Relaxed structures from a DFT study of these cases:
- bis(tert-butylimido)bis(dimethylamido)molybdenum adsorbed on a full inhibitor layer of (dimethylamino)trimethylsilane (bound by SiMe3(NMe2) → SiC5H14N* + ½ H2; 2.0 per nm²) on bare Mo(110)
- the reaction [C5H14NSi]* + Mo(NtBu)2(NMe2)2 → NMe2* + [C5H14NSi]Mo(NtBu)2(NMe2)* (Mo(NtBu)2(NMe2)2 = bis(tert-butylimido)bis(dimethylamido)molybdenum) at a full inhibitor layer of (dimethylamino)trimethylsilane (bound by SiMe3(NMe2) → SiC5H14N* + ½ H2; 2.0 per nm²) on bare Mo(110)
- the reaction Mo(NtBu)2(NMe2)2 → Mo(NtBu)2(NMe2)* + NMe2* (Mo(NtBu)2(NMe2)2 = bis(tert-butylimido)bis(dimethylamido)molybdenum) at a full inhibitor layer of (dimethylamino)trimethylsilane (bound by SiMe3(NMe2) → SiC5H14N* + ½ H2; 2.0 per nm²) on bare Mo(110)
- the reaction Mo(NtBu)2(NMe2)2 → Mo(NtBu)(NMe2)2* + NtBu* (Mo(NtBu)2(NMe2)2 = bis(tert-butylimido)bis(dimethylamido)molybdenum) at a full inhibitor layer of (dimethylamino)trimethylsilane (bound by SiMe3(NMe2) → SiC5H14N* + ½ H2; 2.0 per nm²) on bare Mo(110)
- bis(tert-butylimido)bis(dimethylamido)molybdenum adsorbed on a full inhibitor layer of (dimethylamino)trimethylsilane (bound by SiMe3(NMe2) → SiC5H14N* + ½ H2; 2.0 per nm²), less one molecule per cell, on bare Mo(110)
- the reaction Mo(NtBu)2(NMe2)2 → Mo(NtBu)(NMe2)2* + NtBu* (Mo(NtBu)2(NMe2)2 = bis(tert-butylimido)bis(dimethylamido)molybdenum) at a full inhibitor layer of (dimethylamino)trimethylsilane (bound by SiMe3(NMe2) → SiC5H14N* + ½ H2; 2.0 per nm²), less one molecule per cell, on bare Mo(110)

They can include metastable forms and reference structures, such as a clean host or a free molecule. Learned potentials proposed many of the starting structures, and made any amorphous part.

A slab (C27H72Mo89N7Si3), relaxed in r2SCAN+rVV10 with the first 44 atoms held:
198
Lattice="12.9631 0 0 -6.1003 11.8623 0 0 0 30" pbc="T T F"
Mo 6.482 0 6
Mo 9.15 0.539 6
Mo 11.819 1.078 6
Mo 1.525 1.618 6
Mo 4.194 2.157 6
Mo 6.863 2.696 6
Mo 9.532 3.235 6
Mo -0.762 3.774 6
Mo 1.906 4.314 6
Mo 4.575 4.853 6
Mo 7.244 5.392 6
Mo -3.05 5.931 6
Mo -0.381 6.47 6
Mo 2.288 7.01 6
Mo 4.957 7.549 6
Mo 7.625 8.088 6
Mo -2.669 8.627 6
Mo 0 9.166 6
Mo 2.669 9.706 6
Mo 5.338 10.245 6
Mo -4.957 10.784 6
Mo -2.288 11.323 6
Mo 0 0 8.223
Mo 2.669 0.539 8.223
Mo 5.338 1.078 8.223
Mo 8.007 1.618 8.223
Mo 10.676 2.157 8.223
Mo 0.381 2.696 8.223
Mo 3.05 3.235 8.223
Mo 5.719 3.774 8.223
Mo 8.388 4.314 8.223
Mo -1.906 4.853 8.223
Mo 0.763 5.392 8.223
Mo 3.431 5.931 8.223
Mo 6.1 6.47 8.223
Mo 8.769 7.01 8.223
Mo -1.525 7.549 8.223
Mo 1.144 8.088 8.223
Mo 3.813 8.627 8.223
Mo 6.482 9.166 8.223
Mo -3.813 9.706 8.223
Mo -1.144 10.245 8.223
Mo 1.525 10.784 8.223
Mo 4.194 11.323 8.223
Mo 6.45 0.002 10.435
Mo 6.859 2.702 10.449
Mo -0.771 3.754 10.4
Mo 4.961 7.509 10.446
Mo 2.666 9.716 10.449
Mo 9.141 0.536 10.453
Mo 11.823 1.084 10.456
Mo 1.516 1.618 10.465
Mo 4.181 2.137 10.457
Mo 9.546 3.236 10.458
Mo 1.912 4.333 10.469
Mo 4.571 4.857 10.453
Mo 7.26 5.393 10.458
Mo -3.05 5.932 10.468
Mo -0.376 6.462 10.471
Mo 2.304 7.03 10.477
Mo 7.625 8.111 10.464
Mo -2.677 8.617 10.473
Mo 0.001 9.159 10.474
Mo 5.344 10.235 10.468
Mo -4.942 10.801 10.491
Mo -2.289 11.279 10.455
Mo 5.345 1.072 12.585
Mo 7.985 1.612 12.55
Mo 10.663 2.196 12.607
Mo 0.381 2.731 12.586
Mo 3.108 3.291 12.603
Mo 5.698 3.747 12.56
Mo 8.329 4.255 12.606
Mo -1.914 4.868 12.622
Mo 0.773 5.397 12.573
Mo 6.12 6.467 12.578
Mo 8.804 6.968 12.606
Mo -1.479 7.54 12.624
Mo 6.485 9.143 12.576
Mo -1.139 10.246 12.587
Mo 1.529 10.771 12.611
Mo 4.173 11.351 12.6
Mo 2.65 0.539 12.71
Mo 1.098 8.022 12.66
Mo 3.796 8.646 12.694
Mo 6.769 11.823 12.679
Mo 3.446 5.929 12.778
Mo -3.823 9.7 12.772
C 1.928 2.166 14.054
C 3.145 10.276 14.146
C -2.432 6.202 14.403
H 2.847 2.699 14.484
H 2.073 10.287 14.524
H 9.486 6.617 14.598
H 5.929 11.851 14.64
H 10.689 2.463 14.718
H 8.189 4.558 14.692
H -1.751 7.071 14.663
H 1.266 2.175 14.926
H 5.806 6.595 14.911
Si -4.336 11.515 14.899
H 0.665 7.603 15.027
Si 3.272 7.794 15.011
H 3.7 10.574 15.045
N 3.767 5.999 15.058
H 6.856 9.125 15.119
N -4.075 9.691 15.072
H 5.525 4.836 15.156
H 6.732 0.246 15.43
C 5.177 5.841 15.421
C 6.788 11.834 15.364
H -2.014 9.983 15.452
H 5.486 2.255 15.636
H -0.102 4.016 15.57
H 1.962 5.045 15.567
H 7.982 7.85 15.58
C 10.2 2.513 15.739
H 7.739 3.156 15.724
C 8.329 4.069 15.706
C 1.495 7.881 15.703
H -2.598 8.341 15.723
C 7.79 8.925 15.658
H 9.409 1.762 15.774
C -2.849 9.391 15.831
H -0.125 0.944 15.861
H 3.416 4.091 15.871
C 2.99 5.097 15.914
Si -2.229 5.214 16.027
N 9.694 3.815 16.056
H 1.295 8.897 16.055
H 6.486 11.074 16.089
H 10.999 2.222 16.422
C -0.502 4.636 16.376
H 7.877 4.797 16.392
H 5.271 8.585 16.407
H 3.646 0.157 16.508
C 6.777 0.177 16.529
C 2.565 0.283 16.506
H 0.153 5.499 16.501
H 5.337 5.993 16.5
H 2.354 1.344 16.648
H 1.415 7.217 16.571
C 4.201 8.443 16.55
C 5.623 2.287 16.732
H 7.644 9.184 16.719
H 1.597 11.501 16.782
H 3.775 9.399 16.863
H -2.987 9.602 16.899
H -0.177 11.425 16.863
H 5.764 3.325 17.038
H 3.011 5.431 16.963
N 6.777 1.499 17.12
H 4.695 1.921 17.19
H -0.486 4.069 17.313
H 9.189 6.707 17.348
H 4.063 7.743 17.382
H -3.945 11.605 17.367
C -2.773 6.287 17.468
H -2.084 7.12 17.628
H 4.699 11.64 18.091
H -2.777 5.676 18.375
H 11.466 2.087 18.536
H 6.375 5.669 18.626
H 3.135 11.077 18.708
N 9.548 1.289 18.851
Mo 7.608 1.645 18.902
H -1.475 11.111 18.893
C 3.944 11.79 18.877
H 10.221 3.265 19
C 10.582 2.251 19.169
H 4.668 3.927 19.334
N 7.284 3.297 19.411
H 0.517 9.674 19.447
C 6.795 5.645 19.634
H 7.856 5.893 19.57
H 4.412 11.547 19.843
N 6.808 0.427 19.877
C -1.542 11.415 19.939
H 4.14 0.561 19.973
H 10.914 2.158 20.214
H 6.291 6.405 20.236
C 5.115 3.915 20.33
C 6.607 4.255 20.254
C 0.438 9.975 20.494
H -2.223 10.735 20.458
C -0.152 11.388 20.59
H 4.981 2.919 20.754
H 1.435 9.951 20.937
H 4.587 4.639 20.957
H -0.195 9.255 21.018
H 8.295 4.455 21.597
C 7.232 4.209 21.652
H 5.427 0.96 22.13
H 7.132 3.207 22.072
C -0.25 11.819 22.057
H 6.742 4.923 22.317
H 0.739 11.827 22.517
H -0.89 11.131 22.615

A slab (C15H42Mo88N3Si3), relaxed in r2SCAN+rVV10 with the first 44 atoms held:
151
Lattice="12.9631 0 0 -6.1003 11.8623 0 0 0 25" pbc="T T F"
Mo 6.482 0 6
Mo 9.15 0.539 6
Mo 11.819 1.078 6
Mo 1.525 1.618 6
Mo 4.194 2.157 6
Mo 6.863 2.696 6
Mo 9.532 3.235 6
Mo -0.762 3.774 6
Mo 1.906 4.314 6
Mo 4.575 4.853 6
Mo 7.244 5.392 6
Mo -3.05 5.931 6
Mo -0.381 6.47 6
Mo 2.288 7.01 6
Mo 4.957 7.549 6
Mo 7.625 8.088 6
Mo -2.669 8.627 6
Mo 0 9.166 6
Mo 2.669 9.706 6
Mo 5.338 10.245 6
Mo -4.957 10.784 6
Mo -2.288 11.323 6
Mo 0 0 8.223
Mo 2.669 0.539 8.223
Mo 5.338 1.078 8.223
Mo 8.007 1.618 8.223
Mo 10.676 2.157 8.223
Mo 0.381 2.696 8.223
Mo 3.05 3.235 8.223
Mo 5.719 3.774 8.223
Mo 8.388 4.314 8.223
Mo -1.906 4.853 8.223
Mo 0.763 5.392 8.223
Mo 3.431 5.931 8.223
Mo 6.1 6.47 8.223
Mo 8.769 7.01 8.223
Mo -1.525 7.549 8.223
Mo 1.144 8.088 8.223
Mo 3.813 8.627 8.223
Mo 6.482 9.166 8.223
Mo -3.813 9.706 8.223
Mo -1.144 10.245 8.223
Mo 1.525 10.784 8.223
Mo 4.194 11.323 8.223
Mo -2.684 8.643 10.432
Mo 6.483 0.008 10.455
Mo 9.151 0.536 10.46
Mo 11.823 1.088 10.462
Mo 1.525 1.625 10.477
Mo 4.189 2.142 10.472
Mo 6.866 2.696 10.467
Mo 9.543 3.243 10.463
Mo -0.77 3.785 10.461
Mo 1.908 4.299 10.466
Mo 4.569 4.84 10.463
Mo 7.242 5.386 10.46
Mo -3.052 5.935 10.472
Mo -0.385 6.46 10.454
Mo 2.3 7.024 10.458
Mo 4.96 7.542 10.451
Mo 7.622 8.084 10.464
Mo -0.003 9.181 10.452
Mo 2.675 9.718 10.455
Mo 5.339 10.218 10.462
Mo -4.954 10.799 10.468
Mo -2.284 11.325 10.456
Mo 5.351 1.089 12.602
Mo 8.026 1.625 12.577
Mo 10.742 2.215 12.599
Mo 3.003 3.295 12.644
Mo 5.681 3.781 12.579
Mo 8.405 4.316 12.632
Mo 0.734 5.477 12.592
Mo 3.414 5.952 12.584
Mo 6.102 6.448 12.579
Mo 8.75 7.003 12.581
Mo -1.5 7.547 12.594
Mo 1.207 8.172 12.56
Mo 6.48 9.154 12.583
Mo -3.807 9.668 12.575
Mo -1.095 10.205 12.551
Mo 4.181 11.375 12.581
Mo 6.859 11.851 12.601
Mo 2.707 0.474 12.663
Mo 0.428 2.651 12.674
Mo -1.921 4.86 12.678
Mo 3.802 8.607 12.745
Mo 1.557 10.772 12.663
C -0.947 5.984 14.379
H -1.016 7.12 14.527
C 2.715 11.422 14.514
C 1.591 2.956 14.628
H 0.145 5.804 14.635
H 3.83 11.661 14.591
H 2.626 3.398 14.749
H 8.404 3.67 14.798
H 5.093 0.387 14.889
H 6.935 11.485 14.95
H 8.384 0.463 14.987
N 2.979 0.402 15.055
H 0.99 3.743 15.104
H 4.38 2.002 15.202
H 10.479 2.328 15.164
H 5.876 8.302 15.18
N 3.801 8.711 15.159
H -2.321 10.315 15.206
H -4.09 10.375 15.217
H 0.566 8.601 15.278
H 5.46 10.022 15.31
C 4.298 0.94 15.437
H 4.18 6.65 15.413
H 2.463 7.074 15.394
H 8.255 5.251 15.642
H -3.568 7.366 15.608
C 5.172 9.019 15.625
C -3.186 10.881 15.57
Si 1.642 1.441 15.69
C 8.624 4.233 15.749
C 3.445 7.395 15.741
Si 2.632 9.997 15.714
C 0.139 0.334 15.792
H 12.172 0.898 15.81
Si -1.879 5.56 15.987
N 10.022 4.189 16.069
C 0.959 9.241 16.072
C 10.523 2.845 16.151
H 0.237 10.056 16.194
C -2.902 7.063 16.423
H 4.499 0.79 16.507
H -1.399 2.839 16.477
H 8.021 3.71 16.506
H -2.235 7.909 16.617
H 5.249 8.947 16.718
H -3.174 10.859 16.671
H -5.909 11.581 16.697
H 3.456 7.434 16.841
H 9.931 2.242 16.853
H 0.155 4.504 17.023
H 0.993 8.676 17.009
C -0.554 5.291 17.289
H -3.503 6.887 17.319
H 4.169 11.168 17.324
H 0.026 6.212 17.4
C 3.228 10.618 17.39
C 2.056 1.904 17.467
H 2.879 2.618 17.53
H 2.474 11.305 17.787
H 1.182 2.376 17.927
H 2.308 1.034 18.081
H 3.352 9.817 18.124
H -0.988 5.043 18.261

A slab (C27H72Mo89N7Si3), relaxed in r2SCAN+rVV10 with the first 44 atoms held:
198
Lattice="12.9631 0 0 -6.1003 11.8623 0 0 0 30" pbc="T T F"
Mo 6.482 0 6
Mo 9.15 0.539 6
Mo 11.819 1.078 6
Mo 1.525 1.618 6
Mo 4.194 2.157 6
Mo 6.863 2.696 6
Mo 9.532 3.235 6
Mo -0.762 3.774 6
Mo 1.906 4.314 6
Mo 4.575 4.853 6
Mo 7.244 5.392 6
Mo -3.05 5.931 6
Mo -0.381 6.47 6
Mo 2.288 7.01 6
Mo 4.957 7.549 6
Mo 7.625 8.088 6
Mo -2.669 8.627 6
Mo 0 9.166 6
Mo 2.669 9.706 6
Mo 5.338 10.245 6
Mo -4.957 10.784 6
Mo -2.288 11.323 6
Mo 0 0 8.223
Mo 2.669 0.539 8.223
Mo 5.338 1.078 8.223
Mo 8.007 1.618 8.223
Mo 10.676 2.157 8.223
Mo 0.381 2.696 8.223
Mo 3.05 3.235 8.223
Mo 5.719 3.774 8.223
Mo 8.388 4.314 8.223
Mo -1.906 4.853 8.223
Mo 0.763 5.392 8.223
Mo 3.431 5.931 8.223
Mo 6.1 6.47 8.223
Mo 8.769 7.01 8.223
Mo -1.525 7.549 8.223
Mo 1.144 8.088 8.223
Mo 3.813 8.627 8.223
Mo 6.482 9.166 8.223
Mo -3.813 9.706 8.223
Mo -1.144 10.245 8.223
Mo 1.525 10.784 8.223
Mo 4.194 11.323 8.223
Mo 9.147 0.548 10.449
Mo 1.924 4.294 10.438
Mo 4.949 7.559 10.433
Mo -2.702 8.637 10.42
Mo -0.01 9.171 10.443
Mo 6.486 0.008 10.456
Mo 11.826 1.092 10.46
Mo 1.529 1.622 10.473
Mo 4.198 2.138 10.463
Mo 6.854 2.705 10.456
Mo 9.549 3.254 10.484
Mo -0.757 3.794 10.466
Mo 4.6 4.881 10.492
Mo 7.255 5.386 10.46
Mo -3.038 5.937 10.478
Mo -0.394 6.448 10.453
Mo 2.305 7.022 10.462
Mo 7.595 8.054 10.476
Mo 2.67 9.719 10.454
Mo 5.337 10.217 10.453
Mo -4.959 10.799 10.464
Mo -2.288 11.322 10.453
Mo -1.114 10.202 12.539
Mo 5.339 1.068 12.597
Mo 8.029 1.584 12.6
Mo 10.777 2.201 12.57
Mo 3.004 3.284 12.617
Mo 5.679 3.744 12.565
Mo 8.401 4.292 12.575
Mo 0.742 5.452 12.568
Mo 3.415 5.978 12.562
Mo 8.748 7.015 12.57
Mo -1.518 7.533 12.589
Mo 1.2 8.177 12.55
Mo 6.445 9.138 12.567
Mo -3.815 9.669 12.569
Mo 1.515 10.779 12.623
Mo 4.183 11.382 12.56
Mo -6.093 11.857 12.584
Mo 2.694 0.462 12.677
Mo 0.469 2.646 12.668
Mo 3.774 8.668 12.739
Mo -1.893 4.879 12.833
Mo 6.134 6.44 12.91
C -0.631 6.193 14.354
C 2.581 11.69 14.388
H -0.722 7.334 14.468
H 3.713 11.84 14.502
C 1.663 2.978 14.638
H 0.474 6.029 14.574
H 2.718 3.387 14.712
H 5.083 0.261 14.83
H 8.292 0.785 14.818
H 8.428 3.518 14.772
H 5.081 4.072 14.778
H 10.357 2.167 14.879
N 6.072 5.944 14.889
N 2.98 0.381 15.07
H 1.118 3.806 15.11
N 10.373 4.264 15.133
H 8.533 5.289 15.084
H 5.722 8.887 15.139
H 12.533 0.351 15.157
H 4.461 1.906 15.182
N 3.613 9.054 15.169
H -2.418 10.254 15.195
H -4.182 10.412 15.243
H 0.278 9.044 15.259
C 4.338 0.847 15.412
H -1.032 2.861 15.352
C 8.932 4.317 15.369
H 5.13 10.516 15.39
C 10.859 2.936 15.502
C 5.497 4.779 15.519
H 4.001 7.004 15.468
H -3.29 7.445 15.55
H 2.289 7.428 15.465
H 7.287 7.562 15.486
C 4.951 9.474 15.643
C -3.244 10.862 15.583
Si 2.42 10.332 15.666
Si 1.735 1.5 15.76
Si -1.632 5.623 15.801
C 3.276 7.754 15.791
C 6.666 6.77 15.914
C 0.156 0.547 16.065
H 6.242 4.249 16.138
C 0.745 9.605 16.07
H 4.659 5.041 16.188
H 0.072 10.434 16.312
H 8.663 4.123 16.422
C -2.729 7.005 16.381
H 4.57 0.681 16.474
H 10.613 2.687 16.545
H 7.307 6.151 16.601
H 5.91 7.209 16.578
H -5.737 11.455 16.556
H -0.478 1.124 16.745
H 5.054 9.341 16.728
H -3.208 10.834 16.683
H -2.081 7.794 16.782
H 0.143 4.262 16.944
H 3.295 7.822 16.889
H 0.822 8.974 16.961
C -0.599 5.008 17.235
H -3.427 6.705 17.17
C 2.992 11.013 17.325
H 3.921 11.583 17.263
H 3.244 2.603 17.431
C 2.339 1.994 17.474
H -0.059 5.852 17.675
H 2.219 11.685 17.707
H 1.571 2.588 17.977
H -1.227 4.576 18.02
H 2.544 1.128 18.112
H 3.128 10.226 18.074
H 9.295 2.102 18.253
H 3.457 5.068 18.375
H 6.92 1.35 18.827
H 4.694 3.874 18.816
H -3.25 8.8 18.765
H 3.862 7.435 18.926
Mo 7.188 5.458 19.021
C 4.252 4.83 19.099
N 5.258 5.872 19.115
H -2.059 6.611 19.221
C 9.49 2.267 19.314
H 10.207 3.084 19.413
N 7.638 3.811 19.426
H 5.467 7.919 19.517
N 8.238 6.745 19.595
C 4.71 7.137 19.559
H 9.928 1.356 19.73
C -3.546 8.836 19.814
C 7.166 1.493 19.882
H -4.49 9.38 19.886
C 8.186 2.63 20.03
H 3.775 4.712 20.084
H 7.56 0.555 20.282
C -2.385 6.655 20.26
H 6.247 1.744 20.413
C -3.711 7.413 20.366
H -2.784 9.382 20.376
H -2.511 5.633 20.623
H 4.335 7.068 20.591
H -1.607 7.145 20.851
C 8.458 2.902 21.513
H 9.182 3.711 21.617
C 8.793 7.466 21.827
H 7.839 7.99 21.906
H 8.852 2.009 22.004
H 7.536 3.203 22.013
H 8.659 6.454 22.212
H -3.432 7.986 22.443

A slab (C27H72Mo89N7Si3), relaxed in r2SCAN+rVV10 with the first 44 atoms held:
198
Lattice="12.9631 0 0 -6.1003 11.8623 0 0 0 30" pbc="T T F"
Mo 6.482 0 6
Mo 9.15 0.539 6
Mo 11.819 1.078 6
Mo 1.525 1.618 6
Mo 4.194 2.157 6
Mo 6.863 2.696 6
Mo 9.532 3.235 6
Mo -0.762 3.774 6
Mo 1.906 4.314 6
Mo 4.575 4.853 6
Mo 7.244 5.392 6
Mo -3.05 5.931 6
Mo -0.381 6.47 6
Mo 2.288 7.01 6
Mo 4.957 7.549 6
Mo 7.625 8.088 6
Mo -2.669 8.627 6
Mo 0 9.166 6
Mo 2.669 9.706 6
Mo 5.338 10.245 6
Mo -4.957 10.784 6
Mo -2.288 11.323 6
Mo 0 0 8.223
Mo 2.669 0.539 8.223
Mo 5.338 1.078 8.223
Mo 8.007 1.618 8.223
Mo 10.676 2.157 8.223
Mo 0.381 2.696 8.223
Mo 3.05 3.235 8.223
Mo 5.719 3.774 8.223
Mo 8.388 4.314 8.223
Mo -1.906 4.853 8.223
Mo 0.763 5.392 8.223
Mo 3.431 5.931 8.223
Mo 6.1 6.47 8.223
Mo 8.769 7.01 8.223
Mo -1.525 7.549 8.223
Mo 1.144 8.088 8.223
Mo 3.813 8.627 8.223
Mo 6.482 9.166 8.223
Mo -3.813 9.706 8.223
Mo -1.144 10.245 8.223
Mo 1.525 10.784 8.223
Mo 4.194 11.323 8.223
Mo 9.146 0.546 10.446
Mo 1.915 4.294 10.446
Mo -2.687 8.639 10.438
Mo 6.489 0.015 10.465
Mo 11.825 1.09 10.462
Mo 1.527 1.62 10.471
Mo 4.199 2.141 10.474
Mo 6.851 2.696 10.456
Mo 9.537 3.24 10.462
Mo -0.766 3.782 10.454
Mo 4.583 4.86 10.473
Mo 7.233 5.383 10.471
Mo -3.045 5.94 10.46
Mo -0.383 6.461 10.451
Mo 2.307 7.027 10.457
Mo 4.963 7.557 10.452
Mo 7.608 8.072 10.469
Mo -0.002 9.175 10.456
Mo 2.679 9.726 10.461
Mo 5.344 10.214 10.451
Mo -4.955 10.793 10.466
Mo -2.287 11.322 10.456
Mo 3.386 5.993 12.542
Mo -1.108 10.193 12.546
Mo 5.341 1.099 12.611
Mo 8.039 1.597 12.597
Mo 10.765 2.226 12.594
Mo 3.001 3.292 12.614
Mo 8.434 4.307 12.569
Mo 0.735 5.468 12.567
Mo 8.762 7.001 12.581
Mo -1.497 7.533 12.613
Mo 1.196 8.185 12.563
Mo 6.459 9.146 12.584
Mo -3.816 9.659 12.583
Mo 1.526 10.791 12.641
Mo 4.196 11.383 12.563
Mo 6.853 11.856 12.597
Mo 2.684 0.461 12.66
Mo 0.44 2.648 12.671
Mo 5.674 3.795 12.652
Mo -1.895 4.854 12.676
Mo 6.136 6.434 12.708
Mo 3.77 8.677 12.763
N 5.986 5.05 14.446
C -0.869 5.898 14.394
C 2.679 11.767 14.362
H 9.919 0.087 14.455
H 0.264 5.802 14.543
H -1.003 7.033 14.549
C 1.62 2.983 14.61
H 2.656 3.408 14.71
H 8.106 4.909 14.71
H 5.035 0.213 14.796
H 8.386 0.871 14.777
H 3.896 5.135 14.829
N 2.933 0.374 15.03
H 10.026 3.408 15.04
H 4.433 1.88 15.103
H 1.016 3.765 15.096
H 6.707 11.722 15.141
N 3.478 8.979 15.203
H -2.524 10.225 15.166
C 7.161 4.79 15.276
C 4.845 4.888 15.324
H 1.731 7.772 15.315
H -4.281 10.444 15.292
C 4.295 0.827 15.359
H 5.351 8.028 15.434
H 3.254 6.899 15.459
H 0.213 9.607 15.541
H 5.42 9.795 15.476
H 9.388 6.628 15.577
C -3.315 10.87 15.574
Si 1.687 1.502 15.71
H 7.123 3.782 15.71
H 4.782 3.872 15.742
C 2.737 7.814 15.736
Si 2.573 10.486 15.713
C 4.838 8.926 15.792
C 0.1 0.557 15.952
H 12.251 1.283 16.013
H 10.379 2.047 16.115
C 10.22 3.133 16.087
H 7.227 5.521 16.097
Si -1.41 5.522 16.172
H 4.935 5.568 16.256
C 0.834 10.107 16.288
H 4.527 0.687 16.423
C -2.965 6.522 16.479
H 0.366 11.069 16.521
N -1.584 3.84 16.594
H 9.303 3.339 16.662
H -3.228 10.866 16.671
H -2.689 7.533 16.796
H 2.668 7.849 16.834
H 4.803 8.881 16.888
H -5.967 11.843 16.883
H 0.098 7.261 17.008
H 4.469 11.46 17.053
H 0.88 5.691 17.205
H 0.845 9.518 17.209
C 3.432 11.176 17.238
H 9.374 6.087 17.265
C -0.075 6.22 17.29
C 2.276 1.997 17.429
H 6.762 2.288 17.435
H 3.157 2.645 17.402
H 8.087 8.328 17.36
H 8.993 0.213 17.554
H 6.866 9.584 17.601
H 1.476 2.556 17.924
H -1.196 2.34 18.01
C -1.291 3.432 17.961
H 2.507 1.135 18.064
C 7.659 9.016 18.09
H 3.417 10.474 18.077
H -0.351 3.863 18.304
H -0.382 6.214 18.339
H 5.367 1.733 18.377
C 6.413 2.038 18.441
H -4.528 9.714 18.415
H 8.33 4.059 18.468
Mo 5.084 5.917 18.561
H 10.883 3.72 18.674
H 7.001 1.195 18.815
N 6.124 7.306 18.829
N 5.717 4.305 18.871
H 1.708 7.567 19.211
H 3.351 8.248 19.22
N 3.263 6.15 19.261
C 7.103 8.251 19.297
C 6.548 3.246 19.377
C 8.006 3.701 19.447
H 8.732 6.826 19.353
H 1.438 5.135 19.524
H 2.886 4.108 19.57
C 2.723 7.45 19.617
H 5.601 9.754 19.729
H 8.658 2.879 19.752
C 2.483 5.077 19.855
C 8.234 7.524 20.027
H 8.112 4.52 20.16
C 6.406 9.231 20.25
H -3.991 8.237 20.402
H 7.115 9.973 20.626
H 5.007 2.536 20.728
H 2.662 7.567 20.708
C 6.045 2.869 20.776
H 7.831 6.96 20.871
H 2.486 5.154 20.951
H 5.978 8.693 21.097
H 6.652 2.064 21.198
H 6.1 3.735 21.438

A slab (C15H42Mo88N3Si3), relaxed in r2SCAN+rVV10 with the first 44 atoms held:
151
Lattice="12.9631 0 0 -6.1003 11.8623 0 0 0 25" pbc="T T F"
Mo 6.482 0 6
Mo 9.15 0.539 6
Mo 11.819 1.078 6
Mo 1.525 1.618 6
Mo 4.194 2.157 6
Mo 6.863 2.696 6
Mo 9.532 3.235 6
Mo -0.762 3.774 6
Mo 1.906 4.314 6
Mo 4.575 4.853 6
Mo 7.244 5.392 6
Mo -3.05 5.931 6
Mo -0.381 6.47 6
Mo 2.288 7.01 6
Mo 4.957 7.549 6
Mo 7.625 8.088 6
Mo -2.669 8.627 6
Mo 0 9.166 6
Mo 2.669 9.706 6
Mo 5.338 10.245 6
Mo -4.957 10.784 6
Mo -2.288 11.323 6
Mo 0 0 8.223
Mo 2.669 0.539 8.223
Mo 5.338 1.078 8.223
Mo 8.007 1.618 8.223
Mo 10.676 2.157 8.223
Mo 0.381 2.696 8.223
Mo 3.05 3.235 8.223
Mo 5.719 3.774 8.223
Mo 8.388 4.314 8.223
Mo -1.906 4.853 8.223
Mo 0.763 5.392 8.223
Mo 3.431 5.931 8.223
Mo 6.1 6.47 8.223
Mo 8.769 7.01 8.223
Mo -1.525 7.549 8.223
Mo 1.144 8.088 8.223
Mo 3.813 8.627 8.223
Mo 6.482 9.166 8.223
Mo -3.813 9.706 8.223
Mo -1.144 10.245 8.223
Mo 1.525 10.784 8.223
Mo 4.194 11.323 8.223
Mo -2.683 8.637 10.441
Mo 6.487 0.011 10.464
Mo 9.151 0.538 10.453
Mo 11.829 1.089 10.457
Mo 1.528 1.628 10.475
Mo 4.191 2.143 10.477
Mo 6.86 2.695 10.462
Mo 9.537 3.239 10.459
Mo -0.768 3.785 10.458
Mo 1.911 4.302 10.466
Mo 4.57 4.844 10.459
Mo 7.24 5.387 10.455
Mo -3.051 5.939 10.471
Mo -0.383 6.459 10.46
Mo 2.301 7.025 10.46
Mo 4.956 7.546 10.452
Mo 7.622 8.08 10.468
Mo -0.006 9.178 10.454
Mo 2.675 9.721 10.456
Mo 5.344 10.215 10.455
Mo -4.949 10.796 10.465
Mo -2.285 11.324 10.455
Mo 12.957 0.004 12.588
Mo 5.344 1.087 12.604
Mo 8.038 1.623 12.611
Mo 10.745 2.227 12.589
Mo 3.009 3.306 12.638
Mo 5.702 3.78 12.591
Mo 8.395 4.297 12.59
Mo 0.729 5.476 12.599
Mo 3.418 5.964 12.586
Mo 6.096 6.446 12.578
Mo 8.749 6.987 12.596
Mo -1.498 7.539 12.609
Mo 1.202 8.168 12.564
Mo 6.474 9.165 12.584
Mo -3.81 9.671 12.577
Mo -1.104 10.197 12.552
Mo 1.546 10.775 12.645
Mo 4.197 11.387 12.565
Mo 2.687 0.474 12.67
Mo 0.434 2.662 12.678
Mo -1.927 4.849 12.672
Mo 3.789 8.627 12.75
C -0.984 5.908 14.411
C 2.707 11.578 14.434
H 3.827 11.819 14.517
C 1.627 3.038 14.619
H -1.087 7.043 14.564
H 2.641 3.529 14.727
H 0.117 5.764 14.651
H 5.055 0.288 14.827
H 8.381 0.632 14.901
N 2.948 0.427 15.048
H 0.985 3.798 15.09
H 6.762 11.776 15.101
H 4.44 1.946 15.152
H 5.821 8.324 15.204
N 3.771 8.843 15.156
H -2.493 10.287 15.21
H 9.59 3.302 15.285
H 5.5 10.069 15.264
H -4.253 10.488 15.281
C 4.307 0.889 15.393
H 2.357 7.277 15.434
H 0.519 8.864 15.365
H 8.723 5.656 15.508
H 4.051 6.773 15.467
H -3.518 7.257 15.64
C 5.157 9.096 15.617
C -3.3 10.923 15.594
Si 1.699 1.557 15.719
Si 2.649 10.189 15.685
C 3.353 7.56 15.774
C 0.104 0.612 15.925
H 12.24 1.325 15.943
Si -1.804 5.528 16.092
C 9.435 6.254 16.084
C 0.965 9.512 16.123
H 0.286 10.363 16.248
H 10.236 1.989 16.268
C 9.971 3.054 16.281
H 4.531 0.734 16.457
N -1.835 3.867 16.612
H 5.228 9.062 16.712
H -3.246 10.923 16.693
H 0.1 0.033 16.854
H 3.365 7.629 16.872
H 9.149 3.179 17.006
H 9.055 6.339 17.107
H -0.865 7.551 17.114
H 1.013 8.977 17.075
H 4.282 11.375 17.187
H 0.267 6.222 17.334
C 3.322 10.868 17.306
C 2.272 2.036 17.446
H 3.157 2.676 17.424
C -0.794 6.487 17.351
H 2.607 11.605 17.686
H -1.058 2.421 17.918
H 1.476 2.596 17.942
C -1.289 3.493 17.904
H 2.494 1.168 18.073
H -0.369 4.036 18.114
H 3.434 10.099 18.075
H -1.164 6.348 18.37
H 10.971 3.681 18.732
